Relaxed structures from a DFT study of Sc on C's site in SiC (P63mc)

They can include metastable forms and reference structures, such as a clean host or a free molecule. Learned potentials proposed many of the starting structures, and made any amorphous part.

A periodic cell (C47ScSi48, charge +2, net moment 1 μB), relaxed in DD-RSH-CAM:
96
Lattice="0 0 10.0772 9.2335 5.3309 0 0 10.6619 0" pbc="T T T"
Si 6.163 5.335 -0.001
Si 1.548 7.99 0.014
Si 6.154 10.673 0.014
C 1.745 2.784 1.733
C 0.022 0.029 1.895
C 0.015 5.328 1.887
C 6.185 5.348 1.923
C 3.113 5.361 1.88
C 1.543 8.004 1.902
C 4.578 8.039 1.878
C 7.73 8.001 1.895
C 3.083 10.676 1.887
C 6.165 10.662 1.902
C 4.66 13.343 1.88
C 7.712 13.273 1.878
Si 0.285 1.943 2.22
Si 6.068 7.169 2.438
Si 7.703 14.998 2.439
Si 4.623 4.446 2.527
Si 1.578 4.491 2.499
Si 0.023 7.093 2.529
Si 3.07 7.117 2.529
Si 1.559 9.777 2.535
Si 4.615 9.802 2.529
Si 7.708 9.789 2.535
Si 3.139 12.448 2.498
Si 6.16 12.428 2.529
Sc 8.059 6.43 3.701
C 3.031 1.764 4.385
C 1.505 4.409 4.385
C 4.596 4.431 4.414
C 3.076 7.08 4.419
C 6.132 7.126 4.442
C 1.59 9.716 4.431
C 4.614 9.771 4.42
C 7.671 9.845 4.431
C 6.131 12.45 4.418
C 9.229 12.437 4.42
C 7.698 15.075 4.442
Si 1.393 2.581 4.928
Si 4.577 2.656 5.035
Si 0.006 5.338 5.045
Si 3.05 5.302 5.035
Si 3.087 10.663 5.045
Si 6.089 5.292 5.103
Si 1.549 7.947 5.058
Si 4.581 8.005 5.065
Si 6.119 10.695 5.058
Si 7.684 13.292 5.064
Si 7.538 8.211 5.252
Si 0.107 10.421 5.252
C 1.487 2.635 6.868
C 3.065 5.327 6.911
C 1.53 7.983 6.941
C 4.601 7.994 6.945
C 3.072 10.661 6.928
C 6.14 10.659 6.94
C 9.23 10.657 6.929
C 4.607 13.317 6.911
C 7.685 13.314 6.945
C 6.144 5.324 6.956
C 7.654 8.019 7.048
C -0.001 10.614 7.048
Si 3.066 3.547 7.494
Si 0.004 3.561 7.571
Si 1.536 6.209 7.566
Si 4.598 6.216 7.57
Si 7.681 6.211 7.59
Si 3.061 8.884 7.566
Si 6.108 8.906 7.618
Si 1.547 11.549 7.57
Si 7.687 11.535 7.566
Si 4.607 11.552 7.566
Si 6.144 14.2 7.57
Si 9.229 14.163 7.619
C 3.122 3.579 9.375
C 1.553 0.901 9.454
C 0.018 3.559 9.454
C 1.548 6.219 9.459
C 4.627 6.231 9.464
C 7.699 6.222 9.473
C 0.007 8.867 9.492
C 3.069 8.894 9.455
C 6.144 8.899 9.492
C 7.699 11.538 9.455
C 4.621 11.558 9.459
C 6.171 14.218 9.464
Si 1.608 2.705 9.97
Si 4.627 2.674 10.061
Si 0.009 5.333 10.075
Si 3.091 5.336 10.061
Si 4.6 8.011 10.066
Si 7.7 8.005 10.062
Si 0.01 10.662 10.062
Si 3.084 10.668 10.075
Si 7.699 13.305 10.066

A periodic cell (C47ScSi48, charge +1), relaxed in DD-RSH-CAM:
96
Lattice="0 0 10.0772 9.2335 5.3309 0 0 10.6619 0" pbc="T T T"
Si 3.057 5.347 0.011
Si 7.663 13.324 0.011
C 7.462 8.121 1.723
C 1.477 2.68 1.896
C 4.621 2.708 1.878
C 3.044 5.342 1.897
C 6.122 5.348 1.883
C 9.18 5.363 1.895
C 1.496 7.956 1.878
C 4.551 8.017 1.873
C 3.024 10.683 1.915
C 6.097 10.695 1.873
C 9.194 10.668 1.882
C 7.66 13.338 1.896
Si 8.916 7.281 2.238
Si 3.122 1.84 2.455
Si 7.641 4.447 2.537
Si 1.5 4.471 2.538
Si 4.587 4.474 2.527
Si 3.048 7.11 2.53
Si 6.072 7.122 2.502
Si 1.496 9.687 2.453
Si 4.582 9.783 2.522
Si 7.632 9.823 2.5
Si 6.129 12.448 2.529
Si 9.182 12.432 2.528
Sc 1.123 1.114 3.74
C 3.066 1.805 4.44
C 4.588 4.444 4.417
C 1.559 4.567 4.426
C 3.092 7.146 4.417
C 6.197 7.099 4.384
C 7.719 9.727 4.383
C 1.499 9.755 4.439
C 4.614 9.764 4.41
C 6.121 12.394 4.415
C 9.208 12.447 4.418
C 7.587 15.01 4.426
Si 7.925 7.853 4.898
Si 6.12 5.332 5.034
Si 4.65 7.992 5.026
Si 6.169 10.62 5.026
Si 9.207 10.678 5.033
Si 4.61 2.672 5.056
Si 3.092 5.385 5.05
Si 1.521 7.983 5.057
Si 3.115 10.632 5.093
Si 7.646 13.274 5.05
Si 1.584 2.906 5.218
Si 9.036 15.817 5.223
C 4.611 2.666 6.94
C 3.074 5.337 6.936
C 6.14 5.332 6.924
C 1.527 7.987 6.941
C 4.609 7.992 6.906
C 7.736 7.963 6.865
C 6.147 10.657 6.905
C 9.216 10.661 6.924
C 7.679 13.314 6.937
C 1.563 2.702 7.04
C 3.064 10.66 6.95
C 9.205 15.939 7.043
Si 6.161 8.873 7.481
Si 1.521 0.891 7.574
Si 3.1 3.577 7.606
Si 6.15 3.556 7.559
Si 1.528 6.21 7.56
Si 4.608 6.227 7.559
Si 7.671 6.22 7.567
Si 3.069 8.874 7.562
Si 9.214 8.892 7.567
Si 4.614 11.55 7.562
Si 7.677 11.541 7.559
Si 9.217 14.171 7.609
C 6.094 8.913 9.365
C 1.511 0.897 9.467
C 3.07 3.575 9.487
C 6.142 3.566 9.451
C 1.515 6.213 9.451
C 4.593 6.232 9.454
C 7.659 6.234 9.453
C 3.043 8.893 9.458
C 9.197 8.897 9.453
C 4.586 11.565 9.457
C 7.665 11.553 9.453
C 9.206 14.2 9.488
Si 7.605 8.04 9.966
Si 1.512 2.68 10.066
Si 4.607 2.684 10.067
Si 6.126 5.341 10.074
Si 9.199 5.334 10.065
Si 1.511 7.981 10.067
Si 4.587 8.01 10.055
Si 3.046 10.672 10.074
Si 6.121 10.668 10.055
Si 9.203 10.669 10.073

A periodic cell (C47ScSi48, charge -1), relaxed in DD-RSH-CAM:
96
Lattice="0 0 10.0772 9.2335 5.3309 0 0 10.6619 0" pbc="T T T"
Si 0.013 0.059 0.008
Si 0.009 5.337 0.005
Si 6.163 5.335 0.003
Si 1.544 7.999 0.024
Si 4.614 8.013 0.003
Si 7.753 7.978 0.008
Si 3.088 10.666 0.004
Si 6.16 10.665 0.024
Si 7.707 13.317 0.002
Si 0.163 1.871 1.743
C 1.73 2.775 1.785
C 0.009 5.325 1.896
C 6.173 5.341 1.92
C 3.102 5.355 1.887
C 1.545 7.998 1.912
C 4.579 8.032 1.888
C 7.667 8.018 1.918
C 0.005 10.628 1.919
C 3.077 10.672 1.895
C 6.16 10.667 1.911
C 4.65 13.336 1.887
C 7.706 13.278 1.888
Si 4.617 4.443 2.533
Si 1.566 4.463 2.524
Si 0.018 7.096 2.536
Si 3.073 7.112 2.54
Si 6.065 7.151 2.498
Si 4.616 9.796 2.536
Si 6.157 12.434 2.54
Si 3.109 12.452 2.524
Si 7.687 15.007 2.497
Si 1.552 9.77 2.561
Si 7.698 9.786 2.561
Sc 8.213 6.522 3.699
C 3.05 1.766 4.401
C 1.517 4.424 4.401
C 4.606 4.437 4.42
C 0.005 7.12 4.424
C 3.094 7.078 4.431
C 6.141 7.122 4.428
C 4.631 9.772 4.424
C 6.138 12.468 4.432
C 7.702 15.086 4.429
C 1.618 9.689 4.45
C 7.661 9.883 4.451
Si 1.284 2.519 4.878
Si 4.578 2.66 5.034
Si 0.015 5.347 5.038
Si 3.054 5.301 5.034
Si 3.1 10.666 5.038
Si 6.128 5.315 5.071
Si 1.566 7.952 5.062
Si 4.623 7.999 5.059
Si 6.132 10.707 5.062
Si 7.7 13.331 5.059
Si 7.635 8.197 5.248
Si 0.144 10.51 5.245
C 1.489 2.637 6.875
C 4.611 2.663 6.918
C 0.004 5.339 6.924
C 3.073 5.327 6.918
C 6.155 5.33 6.937
C 3.087 10.66 6.924
C 1.54 7.982 6.95
C 4.609 7.997 6.95
C 6.144 10.669 6.95
C 7.691 13.321 6.95
C 7.65 8.039 7.073
C 0.015 10.602 7.071
Si 3.055 3.54 7.5
Si 0.01 3.568 7.569
Si 1.543 6.211 7.571
Si 4.609 6.216 7.568
Si 7.695 6.219 7.572
Si 0.004 8.842 7.63
Si 3.07 8.887 7.569
Si 6.12 8.91 7.63
Si 7.693 11.542 7.57
Si 1.556 11.552 7.568
Si 4.611 11.557 7.571
Si 6.15 14.21 7.568
C 0.027 3.597 9.436
C 3.118 3.577 9.386
C 7.674 6.208 9.448
C 1.59 11.552 9.437
C 1.55 6.225 9.468
C 4.625 6.231 9.467
C 0.009 8.872 9.502
C 3.076 8.89 9.463
C 6.149 8.899 9.502
C 7.699 11.546 9.463
C 4.628 11.557 9.468
C 6.17 14.217 9.466
Si 1.583 2.691 10.003
Si 4.62 2.674 10.071
Si 3.087 5.33 10.07

A periodic cell (C47ScSi48, charge -2, net moment 1 μB), relaxed in DD-RSH-CAM:
96
Lattice="0 0 10.0772 9.2335 5.3309 0 0 10.6619 0" pbc="T T T"
Si 0.013 0.063 0.018
Si 0.009 5.337 0.008
Si 6.17 5.339 0.009
Si 1.544 7.997 0.026
Si 4.611 8.012 0.001
Si 7.756 7.976 0.018
Si 3.088 10.666 0.007
Si 6.158 10.666 0.026
Si 7.705 13.315 0.001
Si 0.159 1.869 1.767
C 1.733 2.776 1.787
C 0.004 5.323 1.898
C 6.186 5.348 1.926
C 3.105 5.351 1.886
C 1.547 7.988 1.911
C 4.568 8.028 1.879
C 7.648 8.039 1.922
C 0.015 10.601 1.923
C 3.074 10.669 1.897
C 6.153 10.673 1.91
C 4.648 13.34 1.887
C 7.698 13.27 1.88
Si 4.625 4.448 2.536
Si 1.566 4.46 2.527
Si 0.013 7.096 2.536
Si 3.073 7.107 2.537
Si 6.062 7.172 2.506
Si 4.614 9.792 2.535
Si 6.152 12.435 2.537
Si 3.107 12.453 2.526
Si 7.706 14.993 2.506
Si 1.547 9.758 2.568
Si 7.684 9.788 2.568
Sc 8.224 6.528 3.7
C 3.051 1.769 4.402
C 1.521 4.424 4.402
C 4.619 4.444 4.421
C 0.006 7.113 4.425
C 3.094 7.078 4.429
C 6.134 7.135 4.423
C 4.625 9.777 4.425
C 6.138 12.469 4.429
C 7.71 15.073 4.423
C 1.615 9.685 4.455
C 7.656 9.883 4.456
Si 1.272 2.513 4.877
Si 4.581 2.666 5.03
Si 0.015 5.341 5.036
Si 3.061 5.301 5.031
Si 3.095 10.669 5.035
Si 6.16 5.333 5.069
Si 1.565 7.949 5.059
Si 4.625 7.998 5.051
Si 6.128 10.708 5.059
Si 7.7 13.334 5.051
Si 7.647 8.177 5.242
Si 0.133 10.53 5.24
C 1.485 2.634 6.879
C 4.61 2.664 6.917
C 0.003 5.337 6.924
C 3.074 5.326 6.917
C 6.157 5.332 6.937
C 1.54 7.978 6.948
C 4.608 7.999 6.946
C 3.085 10.661 6.924
C 6.14 10.672 6.949
C 7.693 13.319 6.947
C 7.647 8.049 7.075
C 0.022 10.595 7.073
Si 3.052 3.539 7.499
Si 0.005 3.569 7.571
Si 6.152 3.552 7.564
Si 1.543 6.21 7.568
Si 4.614 6.217 7.564
Si 7.701 6.223 7.556
Si 0.007 8.84 7.631
Si 3.069 8.887 7.567
Si 6.119 8.913 7.631
Si 1.555 11.547 7.571
Si 7.693 11.541 7.567
Si 4.61 11.558 7.568
C 0.027 3.598 9.439
C 3.116 3.576 9.385
C 7.678 6.21 9.443
C 1.59 11.551 9.44
C 1.552 6.223 9.466
C 4.628 6.229 9.465
C 0.01 8.87 9.503
C 3.073 8.892 9.46
C 6.147 8.9 9.503
C 7.699 11.542 9.461
C 4.626 11.56 9.466
C 6.17 14.22 9.464
Si 1.577 2.688 10.011
Si 4.62 2.677 10.071
Si 3.09 5.328 10.071

A periodic cell (C47ScSi48, net moment 1 μB), relaxed in DD-RSH-CAM:
96
Lattice="0 0 10.0772 9.2335 5.3309 0 0 10.6619 0" pbc="T T T"
Si 0.009 5.332 0.002
Si 6.173 5.34 0
Si 1.545 7.99 0.018
Si 3.083 10.669 0.003
Si 6.153 10.67 0.018
C 1.748 2.784 1.721
C 0.014 5.332 1.888
C 3.114 5.355 1.878
C 6.191 5.351 1.916
C 1.548 7.997 1.903
C 4.581 8.035 1.875
C 7.723 8.011 1.894
C 0.033 10.679 1.895
C 3.086 10.675 1.888
C 6.164 10.668 1.904
C 4.661 13.348 1.877
C 7.711 13.282 1.875
Si 0.275 1.936 2.2
Si 1.574 4.482 2.505
Si 4.633 4.453 2.533
Si 0.02 7.095 2.534
Si 3.076 7.111 2.536
Si 6.076 7.17 2.48
Si 1.562 9.772 2.549
Si 4.617 9.8 2.534
Si 7.707 9.79 2.55
Si 6.161 12.435 2.535
Si 3.135 12.451 2.505
Si 7.711 15.01 2.482
Sc 8.112 6.455 3.755
C 3.011 1.767 4.383
C 1.499 4.39 4.384
C 4.61 4.44 4.418
C 0.002 7.106 4.423
C 3.081 7.067 4.423
C 6.126 7.143 4.428
C 1.609 9.681 4.44
C 4.616 9.777 4.423
C 7.649 9.881 4.44
C 6.121 12.463 4.422
C 7.71 15.059 4.429
Si 1.254 2.502 4.879
Si 4.562 2.664 5.024
Si 0.005 5.334 5.035
Si 3.049 5.287 5.025
Si 3.083 10.665 5.035
Si 6.137 5.319 5.09
Si 1.559 7.943 5.055
Si 4.601 7.998 5.052
Si 6.119 10.706 5.055
Si 7.687 13.311 5.053
Si 7.644 8.2 5.243
Si 0.149 10.517 5.239
C 1.473 2.628 6.866
C 4.604 2.66 6.905
C 0 5.328 6.927
C 3.068 5.323 6.907
C 1.535 7.975 6.942
C 4.599 7.998 6.942
C 3.075 10.663 6.927
C 6.134 10.668 6.943
C 7.687 13.311 6.943
C 6.154 5.329 6.95
C 7.644 8.045 7.067
C 0.016 10.594 7.066
Si 3.052 3.539 7.48
Si -0.001 3.56 7.571
Si 1.539 6.205 7.56
Si 4.606 6.216 7.559
Si 7.699 6.222 7.556
Si 0.001 8.831 7.615
Si 3.061 8.887 7.562
Si 6.11 8.911 7.616
Si 1.544 11.547 7.57
Si 7.688 11.534 7.562
Si 4.605 11.558 7.561
Si 6.146 14.207 7.558
C 3.122 3.579 9.367
C 1.558 0.9 9.456
C 0.019 3.564 9.456
C 1.549 6.218 9.458
C 4.629 6.231 9.459
C 7.707 6.225 9.463
C 0.006 8.862 9.494
C 3.066 8.895 9.455
C 6.138 8.9 9.494
C 7.697 11.535 9.455
C 4.622 11.559 9.458
C 6.173 14.22 9.458
Si 1.608 2.705 9.97
Si 4.627 2.677 10.059
Si 3.093 5.334 10.059
Si 4.6 8.012 10.071
Si 7.701 8.007 10.072
Si 0.014 10.662 10.073
Si 7.7 13.305 10.07

A periodic cell (C47ScSi48, charge -3), relaxed in DD-RSH-CAM:
96
Lattice="0 0 10.0772 9.2335 5.3309 0 0 10.6619 0" pbc="T T T"
Si 0.023 0.07 0.02
Si 0.019 5.34 0.009
Si 6.188 5.347 0.007
Si 1.553 8 0.026
Si 4.618 8.015 0
Si 7.768 7.978 0.02
Si 3.098 10.67 0.008
Si 6.167 10.669 0.026
Si 7.713 13.316 -0.001
Si 0.164 1.869 1.794
C 1.741 2.778 1.784
C 0.013 5.325 1.898
C 3.116 5.351 1.884
C 6.202 5.355 1.925
C 1.556 7.987 1.91
C 4.572 8.027 1.873
C 7.647 8.053 1.922
C 0.03 10.589 1.922
C 3.083 10.672 1.897
C 6.158 10.678 1.909
C 4.656 13.345 1.884
C 7.702 13.269 1.873
Si 1.576 4.46 2.525
Si 4.64 4.454 2.538
Si 0.019 7.1 2.536
Si 3.081 7.107 2.532
Si 6.069 7.189 2.512
Si 4.622 9.79 2.535
Si 6.159 12.438 2.532
Si 3.114 12.458 2.525
Si 7.726 14.987 2.511
Si 1.552 9.755 2.573
Si 7.687 9.791 2.573
Sc 8.212 6.518 3.686
C 3.056 1.777 4.4
C 1.532 4.421 4.4
C 4.636 4.452 4.42
C 0.016 7.111 4.425
C 3.101 7.083 4.423
C 6.131 7.153 4.418
C 4.629 9.784 4.425
C 6.147 12.469 4.424
C 7.726 15.059 4.418
C 1.618 9.69 4.458
C 7.663 9.881 4.458
Si 1.27 2.51 4.872
Si 4.594 2.672 5.026
Si 0.025 5.338 5.035
Si 3.075 5.305 5.026
Si 4.63 8.002 5.048
Si 3.098 10.676 5.035
Si 7.708 13.333 5.049
Si 6.195 5.351 5.068
Si 1.572 7.952 5.058
Si 6.136 10.709 5.058
Si 7.668 8.156 5.24
Si 0.127 10.556 5.239
C 1.489 2.635 6.879
C 4.618 2.669 6.913
C 0.011 5.337 6.923
C 3.084 5.327 6.914
C 6.166 5.335 6.934
C 1.55 7.975 6.947
C 4.614 8.005 6.947
C 3.09 10.666 6.923
C 6.144 10.679 6.948
C 7.703 13.318 6.948
C 7.65 8.063 7.077
C 0.037 10.588 7.075
Si 3.061 3.542 7.496
Si 7.714 6.229 7.527
Si 0.009 3.573 7.569
Si 6.161 3.562 7.556
Si 1.552 6.21 7.561
Si 4.628 6.217 7.556
Si 0.02 8.838 7.631
Si 3.073 8.895 7.564
Si 6.126 8.922 7.631
Si 1.562 11.545 7.569
Si 7.704 11.538 7.564
Si 4.617 11.562 7.562
C 0.039 3.601 9.44
C 3.124 3.578 9.384
C 7.694 6.217 9.432
C 1.601 11.557 9.44
C 1.564 6.226 9.463
C 4.641 6.234 9.461
C 0.019 8.873 9.503
C 3.082 8.898 9.458
C 6.157 8.903 9.503
C 7.71 11.544 9.458
C 4.638 11.565 9.463
C 6.182 14.226 9.46
Si 1.585 2.69 10.014
Si 4.632 2.682 10.069
Si 3.102 5.332 10.069

A periodic cell (C47ScSi48, charge -1, net moment 2 μB), relaxed in DD-RSH-CAM:
96
Lattice="0 0 10.0772 9.2335 5.3309 0 0 10.6619 0" pbc="T T T"
Si 0.015 0.016 0.011
Si 0.011 5.334 0.008
Si 6.176 5.342 0.015
Si 1.548 7.991 0.022
Si 7.716 8.002 0.011
Si 3.086 10.669 0.008
Si 6.155 10.672 0.022
C 1.757 2.791 1.75
C 0.01 5.327 1.895
C 3.113 5.355 1.883
C 6.195 5.353 1.93
C 1.55 7.993 1.906
C 4.573 8.032 1.877
C 7.681 8.029 1.906
C 0.023 10.634 1.907
C 3.079 10.672 1.894
C 6.159 10.673 1.906
C 4.655 13.345 1.883
C 7.704 13.272 1.877
Si 0.226 1.907 2.015
Si 1.574 4.473 2.517
Si 4.632 4.451 2.535
Si 0.019 7.097 2.535
Si 3.075 7.11 2.533
Si 6.069 7.181 2.495
Si 4.617 9.796 2.534
Si 6.156 12.435 2.533
Si 3.122 12.453 2.517
Si 7.716 14.995 2.495
Si 1.552 9.763 2.559
Si 7.692 9.79 2.558
Sc 8.152 6.486 3.733
C 3.024 1.769 4.393
C 1.506 4.401 4.393
C 4.614 4.441 4.42
C 0.004 7.109 4.425
C 3.088 7.069 4.424
C 6.133 7.141 4.431
C 1.617 9.679 4.446
C 4.62 9.778 4.425
C 7.652 9.889 4.446
C 6.128 12.468 4.424
C 7.713 15.069 4.431
Si 1.256 2.503 4.88
Si 4.569 2.665 5.027
Si 0.011 5.338 5.036
Si 3.054 5.291 5.028
Si 3.089 10.667 5.036
Si 6.146 5.325 5.084
Si 1.564 7.942 5.055
Si 4.611 7.998 5.051
Si 6.122 10.71 5.055
Si 7.693 13.323 5.051
Si 7.65 8.198 5.232
Si 0.152 10.522 5.23
C 1.478 2.631 6.875
C 4.608 2.662 6.911
C 0.001 5.33 6.928
C 3.07 5.325 6.912
C 1.537 7.977 6.944
C 4.604 7.998 6.944
C 3.077 10.663 6.928
C 6.138 10.67 6.944
C 7.691 13.316 6.944
C 6.157 5.332 6.951
C 7.648 8.044 7.064
C 0.018 10.598 7.062
Si 3.053 3.54 7.488
Si 0.003 3.562 7.577
Si 1.541 6.208 7.565
Si 4.609 6.217 7.564
Si 7.702 6.223 7.566
Si 0.004 8.837 7.62
Si 3.066 8.887 7.564
Si 6.116 8.912 7.621
Si 1.548 11.548 7.577
Si 7.691 11.538 7.564
Si 4.608 11.558 7.565
Si 6.15 14.21 7.564
C 3.125 3.581 9.372
C 0.023 3.574 9.459
C 1.552 6.219 9.462
C 4.634 6.232 9.464
C 7.702 6.224 9.468
C 0.01 8.862 9.495
C 3.07 8.896 9.457
C 6.141 8.904 9.496
C 7.7 11.538 9.457
C 1.568 11.56 9.459
C 4.623 11.562 9.462
C 6.175 14.224 9.464
Si 1.603 2.702 9.995
Si 4.627 2.679 10.067
Si 3.095 5.333 10.067
Si 4.604 8.013 10.076
Si 7.702 13.308 10.076

A periodic cell (C47ScSi48, charge +3), relaxed in DD-RSH-CAM:
96
Lattice="0 0 10.0772 9.2335 5.3309 0 0 10.6619 0" pbc="T T T"
Si 0.013 5.336 -0.001
Si 1.552 7.992 0.017
Si 3.089 10.671 -0.001
Si 6.159 10.675 0.016
C 1.75 2.788 1.74
C 0.019 0.03 1.887
C 0.018 5.325 1.891
C 6.189 5.35 1.926
C 3.118 5.365 1.882
C 1.542 8.008 1.906
C 4.572 8.046 1.876
C 7.73 7.998 1.885
C 3.082 10.681 1.891
C 6.167 10.658 1.906
C 4.666 13.345 1.882
C 7.714 13.263 1.876
Si 0.285 1.945 2.196
Si 6.058 7.175 2.412
Si 7.702 14.985 2.412
Si 4.625 4.447 2.528
Si 1.585 4.495 2.498
Si 0.027 7.09 2.53
Si 3.07 7.122 2.526
Si 1.555 9.783 2.528
Si 4.614 9.806 2.53
Si 7.71 9.783 2.528
Si 6.162 12.424 2.526
Si 3.145 12.452 2.498
Sc 8.048 6.421 3.645
C 3.05 1.771 4.386
C 1.52 4.423 4.387
C 4.606 4.436 4.416
C 3.079 7.099 4.417
C 6.147 7.127 4.442
C 1.563 9.765 4.432
C 4.612 9.775 4.421
C 7.699 9.799 4.432
C 6.146 12.442 4.416
C 9.232 12.435 4.422
C 7.705 15.084 4.442
Si 1.461 2.622 4.957
Si 4.592 2.66 5.042
Si 3.062 5.314 5.041
Si 0.018 5.335 5.054
Si 6.093 5.294 5.108
Si 1.543 7.957 5.064
Si 4.576 8.015 5.07
Si 3.089 10.675 5.054
Si 6.122 10.686 5.063
Si 7.69 13.282 5.07
Si 7.483 8.205 5.294
Si 0.073 10.374 5.295
C 1.498 2.642 6.876
C 0.002 5.329 6.932
C 3.072 5.334 6.914
C 1.533 7.99 6.941
C 4.607 7.998 6.947
C 3.077 10.665 6.932
C 6.147 10.659 6.941
C 4.616 13.32 6.914
C 7.691 13.318 6.947
C 6.148 5.326 6.958
C 7.664 8.014 7.06
C 0 10.625 7.062
Si 3.08 3.555 7.502
Si 0.014 3.569 7.577
Si 1.542 6.212 7.57
Si 4.602 6.22 7.575
Si 7.676 6.208 7.604
Si 0 8.827 7.63
Si 3.065 8.889 7.569
Si 6.107 8.913 7.629
Si 7.693 11.536 7.57
Si 1.559 11.555 7.577
Si 4.612 11.556 7.57
Si 6.149 14.202 7.575
C 3.128 3.583 9.381
C 1.557 0.905 9.457
C 0.024 3.561 9.457
C 1.552 6.223 9.462
C 4.631 6.235 9.466
C 7.701 6.223 9.477
C 0.01 8.869 9.496
C 3.071 8.898 9.456
C 6.148 8.901 9.495
C 7.703 11.538 9.456
C 4.626 11.559 9.462
C 6.176 14.22 9.466
Si 1.615 2.709 9.971
Si 4.633 2.675 10.063
Si 3.095 5.34 10.063
Si 6.165 5.336 10.074
Si 4.6 8.014 10.063
Si 7.703 8.007 10.053
Si 0.013 10.664 10.054
Si 7.702 13.304 10.063

A periodic cell (C47ScSi48, charge +2, atomic moments summing to 0.6 μB), relaxed in r2SCAN:
96
Lattice="0 0 10.0772 9.2335 5.3309 0 0 10.6619 0" pbc="T T T"
Si 3.08 5.342 0.015
Si 6.15 5.337 0
Si 9.226 10.665 -0.001
Si 7.687 13.321 0.015
C 7.492 8.113 1.737
C 1.504 2.674 1.889
C 4.652 2.706 1.878
C 3.069 5.333 1.902
C 6.15 5.344 1.889
C 9.209 5.356 1.888
C 1.521 7.945 1.878
C 4.574 8.011 1.879
C 3.05 10.677 1.917
C 6.121 10.692 1.879
C 9.218 10.66 1.887
C 7.689 13.336 1.901
Si 8.95 7.269 2.218
Si 3.159 1.836 2.438
Si 1.527 9.672 2.436
Si 7.672 4.445 2.533
Si 1.524 4.46 2.533
Si 4.615 4.469 2.529
Si 3.071 7.1 2.528
Si 6.092 7.118 2.5
Si 4.609 9.777 2.525
Si 7.653 9.822 2.498
Si 6.159 12.447 2.528
Si 9.208 12.425 2.529
Sc 1.166 1.102 3.705
C 3.106 1.795 4.444
C 4.621 4.44 4.42
C 1.563 4.512 4.43
C 0.002 7.105 4.42
C 3.102 7.125 4.418
C 6.196 7.096 4.388
C 1.538 9.74 4.444
C 7.728 9.742 4.387
C 4.638 9.761 4.413
C 6.159 12.409 4.416
C 7.647 15.05 4.431
Si 7.832 7.915 4.938
Si 6.147 5.333 5.047
Si 4.653 7.988 5.036
Si 6.183 10.633 5.036
Si 9.229 10.668 5.046
Si 3.115 5.364 5.057
Si 1.548 7.958 5.067
Si 3.147 10.623 5.102
Si 4.654 13.336 5.066
Si 7.684 13.279 5.057
Si 1.695 2.877 5.251
Si 9.128 15.752 5.253
C 0.005 5.326 6.929
C 3.094 5.33 6.939
C 6.162 5.329 6.929
C 1.548 7.982 6.946
C 4.626 7.988 6.912
C 7.743 7.968 6.877
C 6.168 10.657 6.912
C 4.635 13.326 6.945
C 7.704 13.314 6.939
C 1.579 2.689 7.045
C 3.089 10.656 6.955
C 9.232 15.947 7.047
Si 6.169 8.878 7.498
Si 3.128 3.576 7.615
Si 1.549 6.204 7.567
Si 4.628 6.223 7.566
Si 7.686 6.219 7.573
Si 0.006 8.832 7.617
Si 3.09 8.87 7.569
Si 9.23 8.893 7.572
Si 1.554 11.542 7.589
Si 4.637 11.548 7.569
Si 7.699 11.539 7.566
Si 6.174 14.216 7.567
C 6.115 8.91 9.379
C 1.536 0.892 9.472
C 3.092 3.569 9.489
C 6.167 3.563 9.456
C 1.538 6.208 9.456
C 4.615 6.227 9.459
C 7.683 6.232 9.454
C 3.066 8.888 9.462
C 9.218 8.891 9.454
C 4.609 11.562 9.461
C 7.689 11.551 9.459
C 9.23 14.198 9.489
Si 7.627 8.036 9.973
Si 1.535 2.676 10.06
Si 4.633 2.68 10.066
Si 9.223 5.33 10.06
Si 1.535 7.976 10.066
Si 4.607 8.005 10.061
Si 3.071 10.667 10.074
Si 6.144 10.668 10.061
